Relaxed point defects in MgZnO2 (P3m1)

Each is one defect in a periodic cell, named by the atoms that it adds and removes. Nearby atoms may have rearranged, and its site needn't be the most stable one. Unless it was free, the lattice is the bulk crystal's, which may come from another functional.

Cu in place of one Zn atom (CuMg18O36Zn17, charge +1, atomic moments summing to 1.9 μB), relaxed in HSE06:
72
Lattice="9.7839 0 0 4.892 8.4731 0 0 0 10.2552" pbc="T T T"
Mg 1.641 2.83 0.011
Mg 8.138 2.845 0.013
Mg 4.903 8.445 0.016
O 4.896 4.71 0.544
O 8.163 4.722 0.543
O 6.542 7.529 0.543
O 3.259 1.882 0.552
O 6.526 1.889 0.554
O 11.412 4.707 0.551
O 9.799 7.542 0.552
O 13.05 7.528 0.553
O 9.778 1.875 0.696
Zn 3.272 1.854 2.52
Zn 6.501 1.884 2.524
Zn 4.893 4.709 2.522
Zn 11.393 4.736 2.52
Zn 8.159 4.771 2.515
Zn 6.58 7.501 2.515
Zn 9.809 7.55 2.534
Zn 13.031 7.506 2.522
Cu 9.723 1.843 2.592
O 0.049 0.022 3.095
O 4.876 2.822 3.148
O 11.315 2.773 3.095
O 8.205 2.857 3.1
O 3.275 0 3.157
O 6.557 0.02 3.154
O 6.517 5.644 3.158
O 13.035 5.634 3.15
O 9.79 5.667 3.156
Mg 3.271 0.002 5.138
Mg 6.535 0.008 5.137
Mg 4.89 2.828 5.136
Mg 8.152 2.845 5.128
Mg 11.401 2.818 5.138
Mg 3.262 5.644 5.138
Mg 6.524 5.649 5.141
Mg 9.789 5.66 5.137
Mg 4.907 8.461 5.125
O 9.772 1.875 5.639
O 3.248 1.894 5.662
O 6.535 1.899 5.662
O 4.894 4.709 5.671
O 8.161 4.712 5.673
O 11.414 4.693 5.662
O 6.529 7.536 5.672
O 9.798 7.542 5.672
O 13.064 7.534 5.662
Zn 9.778 1.875 7.639
Zn 3.255 1.885 7.658
Zn 6.529 1.889 7.657
Zn 4.892 4.706 7.655
Zn 8.158 4.708 7.663
Zn 11.413 4.701 7.658
Zn 6.524 7.535 7.663
Zn 9.792 7.537 7.656
Zn 13.054 7.533 7.657
O 3.266 0.004 8.264
O 6.535 0.007 8.265
O 9.788 0.014 8.3
O 4.892 2.821 8.265
O 8.171 2.82 8.296
O 11.395 2.813 8.292
O 6.524 5.649 8.263
O 13.043 5.648 8.265
O 9.79 5.652 8.264
Mg 6.532 0.005 10.237
Mg 4.89 2.827 10.239
Mg 3.262 5.643 10.237
Mg 6.525 5.647 10.233
Mg 9.791 5.665 10.235
Mg 8.169 8.472 10.235

Cu in place of one Zn atom (CuMg18O36Zn17, atomic moments summing to 1 μB), relaxed in HSE06:
72
Lattice="9.7839 0 0 4.892 8.4731 0 0 0 10.2552" pbc="T T T"
Mg 8.149 2.834 0
Mg 11.386 2.807 0.023
Mg 4.898 8.465 0.001
O 6.519 1.893 0.544
O 4.9 4.711 0.544
O 8.163 4.725 0.533
O 6.542 7.532 0.533
O 9.804 7.543 0.545
O 13.052 7.523 0.544
O 3.253 1.887 0.552
O 9.744 1.861 0.569
O 11.414 4.698 0.552
Zn 3.243 1.892 2.541
Zn 6.532 1.906 2.525
Zn 4.902 4.713 2.53
Zn 11.415 4.686 2.541
Zn 8.175 4.757 2.514
Zn 6.577 7.525 2.514
Zn 13.072 7.528 2.524
Zn 9.826 7.554 2.53
Cu 9.712 1.841 2.568
O 3.295 0.006 3.148
O 6.567 0.024 3.147
O 4.896 2.829 3.144
O 8.174 2.883 3.117
O 3.267 5.649 3.145
O 6.532 5.654 3.15
O 9.807 5.673 3.148
O 4.954 8.463 3.118
O 11.397 2.814 3.171
Mg 0.028 0.002 5.111
Mg 3.283 0.009 5.125
Mg 6.548 0.014 5.125
Mg 1.636 2.826 5.133
Mg 4.897 2.831 5.122
Mg 8.167 2.848 5.111
Mg 3.27 5.65 5.122
Mg 6.536 5.656 5.127
Mg 9.803 5.663 5.125
O 3.27 1.89 5.681
O 6.54 1.902 5.663
O 9.783 1.884 5.665
O 4.904 4.715 5.67
O 8.172 4.723 5.672
O 11.425 4.711 5.68
O 6.545 7.541 5.672
O 9.81 7.547 5.672
O 13.072 7.538 5.663
Zn 3.258 1.888 7.668
Zn 6.528 1.893 7.653
Zn 9.777 1.879 7.658
Zn 4.896 4.709 7.656
Zn 8.164 4.715 7.659
Zn 11.419 4.701 7.667
Zn 6.535 7.538 7.659
Zn 9.8 7.54 7.658
Zn 13.058 7.53 7.653
O 0.01 -0.001 8.276
O 3.276 0.004 8.273
O 6.542 0.01 8.268
O 4.895 2.827 8.274
O 8.158 2.834 8.276
O 11.406 2.819 8.288
O 3.266 5.649 8.274
O 6.528 5.652 8.264
O 9.795 5.659 8.273
Mg 3.278 0.006 10.249
Mg 6.54 0.01 10.245
Mg 6.526 5.652 10.238
Mg 9.798 5.659 10.249
Mg 4.883 2.827 10.253
Mg 3.26 5.639 10.253

Cu in place of one Zn atom (CuMg18O36Zn17, charge -1), loosely relaxed in HSE06:
72
Lattice="9.7839 0 0 4.892 8.4731 0 0 0 10.2552" pbc="T T T"
Mg 0.008 0.011 0.011
Mg 4.894 2.83 0.002
Mg 8.166 2.825 0.01
Mg 11.411 2.821 0.035
Mg 3.267 5.648 0.002
Mg 6.528 5.652 0.001
O 9.786 1.885 0.406
O 3.278 1.883 0.538
O 6.52 1.888 0.534
O 4.9 4.713 0.545
O 8.161 4.722 0.533
O 11.422 4.72 0.537
O 6.54 7.531 0.533
O 9.796 7.539 0.536
O 13.05 7.526 0.534
Cu 9.573 1.769 2.508
Zn 3.228 1.893 2.535
Zn 6.544 1.891 2.528
Zn 4.895 4.709 2.542
Zn 8.169 4.711 2.525
Zn 11.407 4.672 2.534
Zn 6.534 7.545 2.526
Zn 9.797 7.538 2.525
Zn 13.064 7.544 2.528
O 6.527 0.002 3.146
O 4.891 2.82 3.133
O 13.041 5.65 3.134
O 6.531 5.655 3.135
O 9.794 5.667 3.145
O 8.175 8.472 3.145
O 1.686 2.856 3.163
O 8.05 2.91 3.2
O 4.914 8.345 3.196
Mg 0.01 0.012 5.127
Mg 3.269 0.007 5.117
Mg 6.534 0.007 5.118
Mg 4.895 2.824 5.102
Mg 8.168 2.828 5.131
Mg 11.402 2.817 5.095
Mg 3.264 5.651 5.102
Mg 6.531 5.655 5.103
Mg 9.793 5.65 5.117
O 3.267 1.886 5.68
O 6.522 1.884 5.682
O 9.788 1.886 5.728
O 4.899 4.711 5.667
O 8.163 4.725 5.686
O 11.421 4.711 5.679
O 6.542 7.533 5.685
O 9.794 7.537 5.672
O 13.046 7.531 5.682
Zn 3.26 1.89 7.661
Zn 6.524 1.888 7.663
Zn 9.791 1.886 7.718
Zn 4.896 4.709 7.653
Zn 8.158 4.713 7.664
Zn 11.421 4.701 7.66
Zn 6.53 7.533 7.663
Zn 9.792 7.535 7.656
Zn 13.052 7.529 7.662
O 3.274 0.002 8.274
O 6.528 0.002 8.276
O 1.653 2.836 8.291
O 4.895 2.831 8.277
O 8.139 2.839 8.274
O 3.269 5.647 8.276
O 6.524 5.65 8.278
O 9.793 5.657 8.274
O 4.898 8.453 8.275
Mg 3.269 0.008 10.251
Mg 6.538 0.008 10.253
Mg 9.795 5.651 10.252
